Relaxed structures: F-43m InAs(110) on Pn-3m Cu2O(110)

1 cell of InAs(110) on 1 of Cu2O(110), with [1-10] along [001]; the film is strained by −1.5% and −1.5% in the plane and +1.3% along its normal. The learned potential PET-MAD placed the film on the substrate, for up to three pairs of terminations. DFT then relaxed up to 6 Å on each side of the interface, with the rest of the substrate held and the rest of the film rigid, and the same atoms of each slab alone.

The strained slab of F-43m InAs(110) alone (11 As and 11 In atoms), relaxed in r2SCAN+rVV10:
22
Lattice="4.2398 0 0 0 5.996 0 0 0 35.84" pbc="T T F"
As 2.687 0.63 6.761
In 0.567 1.935 7.502
In 2.69 5.389 9.114
As 0.569 3.856 9.24
As 2.688 0.819 11.357
In 0.569 2.357 11.414
As 0.567 3.848 13.558
In 2.687 5.377 13.558
As 2.687 0.85 15.738
In 0.567 2.379 15.738
As 0.567 3.848 17.918
In 2.687 5.377 17.918
As 2.687 0.85 20.098
In 0.567 2.379 20.099
As 0.567 3.848 22.278
In 2.687 5.377 22.279
In 0.569 2.354 24.421
As 2.689 0.818 24.482
As 0.568 3.853 26.598
In 2.689 5.386 26.723
In 0.567 1.931 28.337
As 2.687 0.627 29.078
